Relaxed structures from a DFT study of interstitial O near the interface of orthorhombic HfO2(100) on amorphous SiO2

They can include metastable forms and reference structures, such as a clean host or a free molecule. Learned potentials proposed many of the starting structures, and made any amorphous part.

A periodic cell (Hf50O175Si37, net moment 2 μB), relaxed in r2SCAN:
262
Lattice="11.2608 0 0 0.0512 11.2991 0 0 0 25.829" pbc="T T T"
O 11.143 10.251 0.021
O 6.682 1.107 0.138
O 2.866 6.038 0.178
O 4.917 7.663 0.216
O 9.242 1.917 0.276
O 0.326 6.776 0.328
O 7.222 8.868 0.282
O 4.836 4.156 0.431
O 2.429 10.938 0.397
Hf 9.063 4.123 0.939
Hf 2.397 1.854 0.954
Hf 1.076 4.968 0.953
Hf 3.531 9.321 1.106
Hf 11.248 8.6 1.17
Hf 4.612 5.893 1.292
Hf 6.796 10.725 1.25
Hf 10.408 0.638 1.421
Hf 5.871 2.807 1.352
Hf 8.195 7.395 1.396
O 8.745 10.718 1.744
O 4.218 1.601 1.788
O 10.858 3.683 1.83
O 6.553 6.194 1.866
O 1.839 8.43 1.901
O 0.941 1.101 2.445
O 7.671 3.33 2.417
O 2.014 3.407 2.436
O 5.326 10.061 2.406
O 9.898 7.913 2.54
O 8.86 5.598 2.564
O 4.147 7.892 2.646
O 6.461 1.03 2.721
O 3.224 5.576 2.671
O 10.99 10.207 2.66
O 0.722 6.101 2.945
O 5.293 3.993 3.043
O 7.488 8.615 3.008
O 3.017 10.674 3.016
O 9.76 1.626 3.114
Hf 4.596 0.519 3.603
Hf 0.261 2.848 3.606
Hf 7.035 5.104 3.635
Hf 2.414 7.303 3.613
Hf 9.238 9.667 3.701
Hf 7.916 1.819 4.013
Hf 3.419 4.063 4.015
Hf 10.266 6.286 4.005
Hf 5.636 8.562 3.959
Hf 1.254 10.844 3.968
O 3.475 1.962 4.457
O 10.291 4.222 4.51
O 5.795 6.497 4.474
O 1.238 8.752 4.496
O 8.056 11.056 4.519
O 0.502 1.291 5.013
O 9.527 8.082 5.04
O 5.04 10.321 5.018
O 7.266 3.565 5.051
O 2.731 5.809 5.116
O 1.664 3.54 5.213
O 8.431 5.813 5.194
O 3.919 8.054 5.238
O 10.668 10.346 5.242
O 6.143 1.3 5.302
O 4.644 4.246 5.727
O 0.163 6.508 5.725
O 6.909 8.791 5.691
O 2.446 11.043 5.715
O 9.116 2.021 5.758
Hf 0.07 8.603 6.25
Hf 2.292 1.796 6.264
Hf 9.065 4.077 6.277
Hf 4.552 6.327 6.264
Hf 6.82 10.858 6.267
Hf 10.318 0.632 6.595
Hf 1.354 5.114 6.648
Hf 8.084 7.401 6.579
Hf 3.634 9.642 6.599
Hf 5.832 2.871 6.651
O 6.397 6.196 7.101
O 1.91 8.51 7.12
O 4.108 1.727 7.179
O 10.891 3.948 7.158
O 8.636 10.781 7.154
O 0.828 1.129 7.582
O 9.863 7.927 7.624
O 5.394 10.2 7.644
O 7.61 3.423 7.704
O 3.146 5.634 7.68
O 8.749 5.661 7.815
O 4.267 7.938 7.833
O 10.996 10.17 7.795
O 6.499 1.15 7.943
O 1.982 3.372 7.911
O 0.763 6.228 8.344
O 7.499 8.517 8.332
O 9.736 1.727 8.422
O 5.238 3.931 8.421
O 3.066 10.768 8.365
Hf 4.723 0.635 8.938
Hf 0.179 2.871 8.927
Hf 6.924 5.194 8.89
Hf 2.499 7.396 8.856
Hf 9.189 9.699 8.856
Hf 1.215 10.787 9.126
Hf 10.168 6.398 9.165
Hf 7.898 1.915 9.328
Hf 3.412 4.02 9.328
Hf 5.68 8.667 9.274
O 1.206 8.727 9.634
O 5.674 6.567 9.669
O 10.27 4.323 9.815
O 8.218 11.203 9.931
O 3.505 1.943 9.961
O 0.615 1.218 10.095
O 2.716 5.809 10.236
O 9.561 8.137 10.214
O 5.118 10.423 10.244
O 10.661 10.339 10.331
O 7.269 3.698 10.392
O 8.377 5.95 10.377
O 3.866 8.157 10.499
O 6.147 1.445 10.593
O 1.589 3.525 10.603
O 4.629 4.278 11.037
O 11.257 6.537 11.005
O 6.963 8.908 10.952
O 9.102 2.19 11.143
O 2.246 10.813 11.091
Hf 4.448 6.371 11.415
Hf 0.136 8.633 11.412
Hf 2.163 1.552 11.487
Hf 9.007 4.256 11.477
Hf 6.716 10.92 11.637
Hf 9.962 0.406 11.657
Hf 1.228 5.249 11.831
Hf 8.214 7.532 11.824
Hf 5.896 3.036 12.086
O 6.367 6.319 12.136
Hf 3.361 9.474 12.24
O 1.832 8.204 12.263
O 10.808 3.973 12.506
O 0.286 1.47 12.606
O 8.45 11.02 12.558
O 3.015 5.772 12.802
O 3.481 1.004 12.914
O 9.883 8.152 12.863
O 10.988 10.282 12.905
O 8.769 5.782 12.97
O 5.18 10.342 13.044
O 6.094 1.253 13.103
O 4.612 7.711 13.127
O 1.891 3.271 13.239
O 7.463 3.777 13.209
Si 0.277 2.86 13.409
Si 6.089 7.19 13.547
O 7.283 8.23 13.532
O 4.544 3.41 13.565
Si 4.789 0.497 13.742
O 0.807 5.838 13.757
Si 10.345 9.247 13.992
Si 7.809 5.127 14.129
O 2.741 9.853 14.114
Si 2.293 6.101 14.29
Si 3.162 3.497 14.351
O 6.468 5.973 14.6
O 0.358 8.685 14.8
O 10.984 2.667 14.869
O 2.597 7.419 15.142
Si 1.936 8.902 15.119
O 9.229 9.59 15.113
O 2.893 4.866 15.156
O 4.747 0.655 15.372
O 2.839 2.33 15.432
O 8.689 4.965 15.475
O 0.42 0.289 15.957
Si 11.042 1.745 16.198
Si 4.078 1.811 16.324
O 5.048 3.128 16.486
O 9.499 7.336 16.457
Si 9.252 8.94 16.612
O 1.893 9.505 16.639
O 9.503 1.518 16.652
Si 9.4 5.745 16.719
O 10.799 4.992 17.049
Si 0.666 10.44 17.111
O 0.577 2.609 17.309
O 7.478 3.028 17.331
O 7.837 9.205 17.41
O 10.52 9.638 17.37
Si 6.015 3.563 17.708
O 3.607 1.394 17.826
Si 8.683 2.14 17.898
Si 11.08 3.793 18.118
O 6.086 5.125 18.147
O 8.623 5.517 18.106
O 1.072 11.239 18.464
O 9.731 3.08 18.716
O 8.027 0.93 18.751
Si 7.119 8.927 18.863
O 5.451 2.744 18.983
Si 7.327 5.799 18.989
O 7.299 7.377 19.194
O 5.512 9.111 19.163
Si 4.161 1.829 19.304
O 0.735 4.307 19.32
O 1.336 6.884 19.671
O 7.89 9.877 19.929
Si 0.446 10.917 19.916
O 10.164 11.271 19.88
Si 8.538 0.025 19.996
O 4.625 0.51 20.082
O 0.582 9.337 20.089
O 3.268 2.658 20.393
Si 1.233 5.418 20.353
O 3.124 8.742 20.39
O 7.141 2.447 20.491
O 7.464 5.173 20.465
Si 1.602 8.212 20.566
Si 4.733 8.817 20.578
O 2.716 5.112 20.897
O 1.071 0.457 21.101
O 5.156 4.261 21.242
O 5.226 7.456 21.317
O 8.251 0.719 21.423
Si 3.609 3.893 21.43
O 0.244 5.489 21.641
Si 4.709 0.207 21.68
Si 6.62 4.681 21.746
O 5.119 9.942 21.684
O 1.134 7.902 22.091
Si 7.296 1.734 22.282
O 3.311 0.45 22.398
O 5.792 1.141 22.417
O 7.378 3.399 22.419
Si 1.733 0.678 22.545
Si 0.477 6.593 22.813
O 6.46 5.818 22.881
Si 5.44 7.078 22.883
O 3.391 3.699 23.028
O 1.419 2.156 23.128
O 4.045 6.758 23.613
O 10.363 6.754 23.644
O 1.247 10.903 23.645
O 8.031 1.444 23.736
O 6.152 8.275 23.732
O 1.607 6.183 23.876
Si 2.526 2.867 24.123
Si 2.798 6.978 24.659
O 3.322 1.753 24.957
Si 7.872 1.948 25.222
Si 10.139 6.441 25.239
O 2.604 8.502 25.164
Si 5.849 8.71 25.24
Si 1.136 11.089 25.23
O 1.877 3.592 25.479
O 10.63 4.79 25.497
O 7.391 3.448 25.617
O 5.172 10.13 25.627
O 0.579 1.26 25.748
O 8.592 5.9 25.789
O 9.636 7.994 25.817

A periodic cell (Hf50O175Si37, charge -2), relaxed in r2SCAN:
262
Lattice="11.2608 0 0 0.0512 11.2991 0 0 0 25.829" pbc="T T T"
O 11.136 10.282 0.027
O 6.696 1.151 0.077
O 2.853 6.053 0.162
O 4.916 7.703 0.219
O 9.234 1.958 0.288
O 0.315 6.787 0.319
O 7.219 8.883 0.281
O 4.839 4.175 0.427
O 2.427 10.951 0.368
Hf 2.414 1.872 0.92
Hf 9.065 4.131 0.907
Hf 1.073 4.968 0.89
Hf 3.537 9.326 1.044
Hf 11.25 8.619 1.149
Hf 6.797 10.769 1.176
Hf 5.907 2.822 1.303
Hf 4.613 5.918 1.254
Hf 10.402 0.665 1.392
Hf 8.201 7.415 1.377
O 8.739 10.73 1.727
O 4.236 1.619 1.765
O 10.865 3.708 1.817
O 6.551 6.211 1.849
O 1.842 8.458 1.885
O 0.939 1.127 2.433
O 2.029 3.437 2.415
O 7.682 3.362 2.406
O 5.356 10.098 2.375
O 9.908 7.934 2.525
O 8.862 5.623 2.56
O 4.149 7.939 2.634
O 6.485 1.062 2.684
O 3.265 5.612 2.672
O 10.991 10.228 2.653
O 0.738 6.128 2.945
O 5.31 3.992 3.042
O 7.503 8.602 3.021
O 3.027 10.712 3.009
O 9.765 1.648 3.106
Hf 4.612 0.548 3.563
Hf 0.275 2.873 3.579
Hf 7.034 5.127 3.613
Hf 2.418 7.33 3.588
Hf 9.237 9.689 3.678
Hf 5.642 8.593 3.931
Hf 1.26 10.872 3.943
Hf 7.924 1.847 3.988
Hf 3.438 4.085 3.992
Hf 10.274 6.307 3.983
O 3.483 1.981 4.441
O 10.301 4.243 4.5
O 5.798 6.523 4.464
O 1.25 8.778 4.49
O 8.061 11.08 4.504
O 0.51 1.317 4.998
O 7.277 3.591 5.041
O 9.538 8.106 5.028
O 5.048 10.349 4.995
O 2.739 5.836 5.108
O 1.675 3.565 5.199
O 8.438 5.837 5.189
O 3.929 8.082 5.23
O 10.671 10.37 5.233
O 6.152 1.328 5.282
O 9.122 2.045 5.749
O 4.652 4.272 5.719
O 0.167 6.532 5.719
O 6.915 8.817 5.684
O 2.446 11.065 5.708
Hf 2.299 1.82 6.243
Hf 4.558 6.355 6.248
Hf 0.075 8.628 6.234
Hf 6.827 10.883 6.245
Hf 9.074 4.102 6.261
Hf 10.327 0.656 6.579
Hf 5.844 2.898 6.633
Hf 1.365 5.14 6.633
Hf 8.091 7.425 6.564
Hf 3.641 9.669 6.58
O 10.9 3.974 7.148
O 6.402 6.222 7.093
O 1.913 8.541 7.117
O 8.641 10.804 7.143
O 4.117 1.751 7.161
O 0.834 1.156 7.563
O 9.868 7.952 7.614
O 5.397 10.229 7.62
O 7.618 3.449 7.692
O 3.153 5.663 7.674
O 8.753 5.687 7.81
O 4.269 7.968 7.827
O 11.001 10.196 7.791
O 6.51 1.178 7.928
O 1.993 3.397 7.9
O 0.769 6.253 8.337
O 7.503 8.543 8.324
O 9.745 1.751 8.415
O 5.244 3.951 8.411
O 3.073 10.795 8.36
Hf 9.192 9.724 8.847
Hf 4.733 0.666 8.919
Hf 0.191 2.895 8.917
Hf 6.928 5.218 8.882
Hf 2.504 7.427 8.852
Hf 1.225 10.801 9.121
Hf 10.174 6.419 9.159
Hf 7.908 1.938 9.32
Hf 3.417 4.051 9.322
Hf 5.683 8.691 9.265
O 1.202 8.745 9.635
O 5.675 6.591 9.66
O 10.272 4.342 9.803
O 8.223 11.226 9.92
O 3.522 1.97 9.957
O 0.646 1.24 10.07
O 2.718 5.84 10.231
O 9.562 8.159 10.204
O 5.146 10.456 10.209
O 10.665 10.368 10.331
O 7.279 3.719 10.376
O 8.381 5.968 10.375
O 3.869 8.194 10.505
O 6.156 1.47 10.579
O 1.601 3.552 10.591
O 6.965 8.928 10.944
O 4.631 4.311 11.025
O 11.256 6.554 11.001
O 9.109 2.209 11.137
O 2.246 10.822 11.102
Hf 4.44 6.408 11.414
Hf 0.121 8.657 11.417
Hf 2.177 1.567 11.482
Hf 9.012 4.275 11.479
Hf 6.701 10.941 11.631
Hf 9.956 0.422 11.665
Hf 1.234 5.275 11.836
Hf 8.205 7.544 11.824
Hf 5.893 3.056 12.075
O 6.355 6.347 12.126
O 1.814 8.216 12.27
Hf 3.324 9.492 12.316
O 10.828 3.987 12.484
O 8.432 11.05 12.549
O 0.304 1.489 12.571
O 3.011 5.82 12.805
O 9.874 8.157 12.848
O 3.473 0.997 12.921
O 10.951 10.29 12.916
O 8.756 5.787 12.977
O 5.175 10.356 13.044
O 6.079 1.27 13.087
O 4.604 7.734 13.143
O 1.917 3.284 13.23
O 7.458 3.787 13.179
Si 0.301 2.874 13.392
O 4.553 3.436 13.548
O 7.274 8.245 13.519
Si 6.084 7.203 13.55
Si 4.789 0.511 13.758
O 0.809 5.848 13.758
Si 10.309 9.244 14.01
Si 7.8 5.118 14.142
O 2.706 9.855 14.179
Si 2.286 6.134 14.308
Si 3.184 3.514 14.364
O 6.456 5.978 14.583
O 11.016 2.668 14.836
O 0.33 8.683 14.792
O 2.912 4.895 15.146
O 9.16 9.539 15.093
O 2.552 7.446 15.187
Si 1.876 8.931 15.21
O 4.746 0.647 15.377
O 2.897 2.354 15.443
O 8.643 4.897 15.485
O 0.34 0.268 15.946
Si 11.031 1.762 16.191
Si 4.107 1.804 16.374
O 9.461 7.263 16.379
O 9.495 1.636 16.595
O 5.128 3.061 16.566
Si 9.137 8.856 16.598
Si 9.362 5.689 16.738
O 1.764 9.543 16.72
O 10.774 4.953 17.032
O 0.64 2.629 17.243
Si 0.48 10.459 17.164
O 7.706 9.016 17.344
O 10.397 9.561 17.344
O 7.527 2.919 17.531
O 3.579 1.371 17.844
Si 6.063 3.441 17.858
Si 8.755 1.992 18.021
Si 11.105 3.756 18.106
O 8.607 5.491 18.127
O 6.089 5.021 18.232
O 0.602 0.05 18.5
O 8.348 0.59 18.638
O 9.833 2.998 18.749
Si 7.133 8.874 18.909
O 5.476 2.599 19.09
Si 7.325 5.724 19.069
O 5.509 9.078 19.195
O 0.778 4.33 19.271
O 7.253 7.3 19.26
Si 4.133 1.763 19.354
O 1.331 6.901 19.647
O 7.985 9.814 19.831
O 0.578 9.357 19.993
Si 0.254 10.938 20.034
O 4.453 0.4 20.114
Si 8.369 0.117 20.313
Si 1.235 5.433 20.324
O 3.241 2.656 20.399
O 3.117 8.737 20.39
O 7.509 5.028 20.504
Si 1.585 8.249 20.519
O 10.06 11.251 20.506
Si 4.731 8.819 20.605
O 8.065 1.805 20.676
O 2.697 5.121 20.903
O 1.205 0.401 21.052
O 5.134 4.325 21.189
O 5.191 7.433 21.328
Si 3.623 3.904 21.4
O 0.231 5.515 21.608
Si 4.729 0.196 21.719
O 5.077 9.91 21.749
Si 6.633 4.523 21.784
O 7.753 11.184 21.83
O 1.096 7.944 22.052
Si 7.393 1.538 22.165
O 5.718 1.288 22.321
O 3.342 0.408 22.517
Si 1.769 0.642 22.521
O 7.21 3.255 22.513
Si 0.461 6.628 22.764
O 6.471 5.756 22.864
Si 5.471 7.011 22.857
O 3.386 3.724 23.011
O 1.438 2.12 23.125
O 4.073 6.733 23.639
O 10.359 6.776 23.626
O 1.211 10.895 23.631
O 8.192 1.425 23.7
O 6.188 8.203 23.734
O 1.589 6.224 23.846
Si 2.545 2.862 24.078
Si 2.802 6.978 24.62
O 3.353 1.791 24.969
Si 7.903 1.982 25.123
O 2.609 8.502 25.149
Si 10.135 6.462 25.21
Si 5.866 8.711 25.198
Si 1.124 11.11 25.203
O 1.872 3.598 25.443
O 10.626 4.802 25.466
O 7.406 3.471 25.604
O 5.185 10.139 25.58
O 0.582 1.281 25.74
O 8.598 5.922 25.784
O 9.638 8.017 25.803

A periodic cell (Hf50O175Si37), relaxed in r2SCAN:
262
Lattice="11.2608 0 0 0.0512 11.2991 0 0 0 25.829" pbc="T T T"
O 11.164 10.231 0.03
O 2.908 6.017 0.141
O 6.699 1.104 0.151
O 4.979 7.638 0.219
O 9.27 1.933 0.323
O 0.386 6.781 0.293
O 7.273 8.859 0.271
O 4.855 4.144 0.419
O 2.455 10.905 0.361
Hf 2.404 1.848 0.948
Hf 9.092 4.133 0.964
Hf 1.123 4.981 0.973
Hf 3.564 9.273 1.029
Hf 11.258 8.579 1.179
Hf 6.803 10.7 1.242
Hf 4.628 5.873 1.296
Hf 10.425 0.62 1.438
Hf 5.876 2.805 1.364
Hf 8.211 7.38 1.385
O 8.753 10.718 1.748
O 4.223 1.604 1.784
O 10.883 3.702 1.85
O 6.576 6.177 1.86
O 1.871 8.426 1.854
O 7.672 3.329 2.432
O 2.023 3.388 2.445
O 5.31 10.054 2.37
O 0.947 1.094 2.451
O 9.892 7.91 2.538
O 3.18 5.567 2.631
O 8.873 5.592 2.57
O 4.163 7.871 2.625
O 6.461 1.018 2.724
O 10.997 10.194 2.666
O 0.715 6.133 2.936
O 5.281 4.024 3.027
O 7.482 8.624 2.989
O 3.014 10.683 3.03
O 9.767 1.624 3.12
Hf 4.584 0.516 3.595
Hf 0.261 2.846 3.614
Hf 7.039 5.107 3.639
Hf 2.422 7.313 3.597
Hf 9.235 9.667 3.699
Hf 5.635 8.564 3.945
Hf 7.914 1.815 4.015
Hf 3.412 4.067 4.008
Hf 10.268 6.29 4.012
Hf 1.259 10.843 3.972
O 3.482 1.97 4.459
O 10.296 4.228 4.518
O 5.791 6.501 4.465
O 1.236 8.747 4.484
O 8.058 11.055 4.521
O 0.501 1.29 5.02
O 9.523 8.082 5.037
O 5.042 10.32 5.003
O 7.258 3.566 5.051
O 2.728 5.815 5.097
O 1.663 3.543 5.216
O 8.426 5.814 5.193
O 3.913 8.059 5.226
O 10.664 10.345 5.243
O 6.145 1.302 5.306
O 4.639 4.254 5.722
O 0.16 6.512 5.73
O 6.907 8.791 5.679
O 2.444 11.047 5.72
O 9.114 2.026 5.758
Hf 0.064 8.607 6.249
Hf 2.285 1.8 6.267
Hf 9.058 4.08 6.279
Hf 4.541 6.331 6.258
Hf 6.813 10.859 6.263
Hf 10.314 0.634 6.595
Hf 5.822 2.875 6.649
Hf 1.347 5.117 6.649
Hf 8.074 7.404 6.577
Hf 3.629 9.643 6.596
O 6.384 6.205 7.098
O 1.901 8.516 7.12
O 4.098 1.733 7.178
O 10.886 3.953 7.159
O 8.628 10.787 7.152
O 0.821 1.135 7.585
O 9.853 7.935 7.622
O 5.382 10.204 7.631
O 7.596 3.429 7.701
O 3.134 5.643 7.675
O 8.738 5.665 7.81
O 4.252 7.943 7.833
O 10.989 10.174 7.794
O 6.485 1.154 7.944
O 1.972 3.378 7.92
O 0.752 6.234 8.346
O 7.485 8.522 8.328
O 9.725 1.735 8.418
O 5.22 3.933 8.422
O 3.055 10.77 8.367
Hf 4.706 0.644 8.936
Hf 0.168 2.874 8.929
Hf 6.903 5.204 8.889
Hf 2.486 7.399 8.861
Hf 9.177 9.706 8.851
Hf 1.206 10.785 9.13
Hf 10.153 6.406 9.162
Hf 7.881 1.923 9.323
Hf 3.4 4.024 9.341
Hf 5.664 8.669 9.271
O 1.189 8.725 9.641
O 5.646 6.569 9.672
O 10.259 4.332 9.807
O 8.207 11.212 9.927
O 3.488 1.947 9.973
O 0.601 1.219 10.095
O 2.695 5.814 10.243
O 9.543 8.144 10.214
O 5.119 10.432 10.221
O 10.644 10.343 10.322
O 7.248 3.705 10.384
O 8.353 5.962 10.358
O 3.849 8.167 10.517
O 6.134 1.454 10.595
O 1.574 3.528 10.623
O 6.946 8.916 10.946
O 4.614 4.288 11.044
O 11.226 6.539 11.015
O 9.087 2.202 11.127
O 2.221 10.808 11.1
Hf 4.418 6.378 11.431
Hf 0.105 8.64 11.417
Hf 2.134 1.554 11.5
Hf 8.988 4.266 11.454
Hf 9.937 0.416 11.639
Hf 6.694 10.925 11.63
Hf 1.196 5.253 11.848
Hf 8.19 7.544 11.819
Hf 5.872 3.037 12.092
O 6.342 6.336 12.137
O 1.793 8.196 12.279
Hf 3.312 9.469 12.273
O 10.776 3.979 12.507
O 8.428 11.035 12.548
O 0.253 1.479 12.6
O 2.978 5.782 12.822
O 3.443 0.982 12.922
O 8.748 5.795 12.928
O 9.84 8.189 12.875
O 10.972 10.303 12.886
O 5.153 10.327 13.021
O 6.056 1.249 13.104
O 7.45 3.781 13.198
O 4.582 7.7 13.162
O 1.839 3.263 13.286
Si 0.22 2.859 13.422
O 7.26 8.241 13.535
O 4.498 3.406 13.553
Si 6.072 7.194 13.557
Si 4.758 0.472 13.734
O 0.77 5.834 13.774
Si 10.296 9.306 13.989
Si 7.811 5.136 14.101
O 2.704 9.842 14.15
Si 2.252 6.105 14.316
Si 3.134 3.486 14.374
O 6.475 5.972 14.597
O 0.295 8.741 14.817
O 10.839 2.64 14.852
O 9.182 9.738 15.089
O 2.865 4.864 15.172
O 2.511 7.425 15.186
Si 1.871 8.921 15.165
O 4.707 0.576 15.362
O 2.838 2.305 15.445
O 8.761 4.997 15.398
O 0.411 0.366 15.978
Si 11.052 1.824 16.24
Si 4.077 1.747 16.317
O 9.43 7.468 16.283
O 5.09 3.028 16.412
Si 9.425 5.891 16.588
Si 9.17 9.046 16.573
O 1.807 9.551 16.681
O 9.599 1.564 16.923
O 10.904 5.296 16.916
Si 0.583 10.508 17.135
O 0.652 2.829 17.174
O 7.542 3.104 17.207
O 7.77 9.222 17.423
O 10.432 9.711 17.367
Si 6.036 3.513 17.622
O 3.649 1.358 17.838
O 8.594 5.683 17.939
Si 8.817 2.508 17.967
Si 11.259 4.093 17.951
O 6.044 5.094 17.97
O 0.846 0.054 18.487
O 9.877 3.538 18.598
Si 7.267 5.766 18.816
O 7.613 0.57 18.879
O 5.543 2.724 18.937
Si 7.066 8.874 18.875
O 0.968 4.545 19.129
O 7.043 7.304 19.1
O 5.509 9.237 19.248
Si 4.235 1.849 19.293
O 8.222 1.848 19.349
O 1.508 7.046 19.69
O 7.986 9.579 20.011
Si 0.324 10.995 19.957
O 10.019 11.257 20.009
O 0.595 9.431 20.114
Si 8.445 11.117 20.141
O 4.683 0.572 20.15
O 7.475 5.015 20.226
O 3.277 2.697 20.32
Si 1.36 5.557 20.298
O 3.155 8.932 20.537
Si 1.648 8.354 20.631
Si 4.771 8.919 20.681
O 2.785 5.169 20.922
O 0.951 0.564 21.121
O 5.169 4.223 21.177
O 5.243 7.515 21.344
Si 3.628 3.893 21.398
O 7.918 0.472 21.516
O 0.299 5.585 21.534
Si 6.686 4.546 21.555
Si 4.694 0.274 21.747
O 5.189 10.028 21.798
O 7.426 3.193 22.045
O 1.126 7.989 22.126
O 3.24 0.472 22.361
Si 7.273 1.63 22.412
Si 1.671 0.722 22.544
O 5.699 1.264 22.54
O 6.591 5.724 22.68
Si 0.52 6.619 22.776
Si 5.553 6.971 22.841
O 3.406 3.664 22.995
O 1.387 2.19 23.162
O 4.183 6.614 23.618
O 10.415 6.714 23.632
O 1.209 10.922 23.634
O 6.271 8.133 23.741
O 8.096 1.466 23.797
O 1.686 6.173 23.789
Si 2.54 2.873 24.12
Si 2.893 6.918 24.596
O 3.323 1.744 24.949
O 2.728 8.456 25.077
Si 10.184 6.425 25.23
Si 5.915 8.657 25.21
Si 1.143 11.08 25.226
Si 7.901 1.958 25.285
O 1.906 3.594 25.493
O 10.666 4.785 25.52
O 7.409 3.455 25.641
O 5.232 10.088 25.564
O 0.589 1.245 25.761
O 8.625 5.889 25.782
O 9.672 7.971 25.81
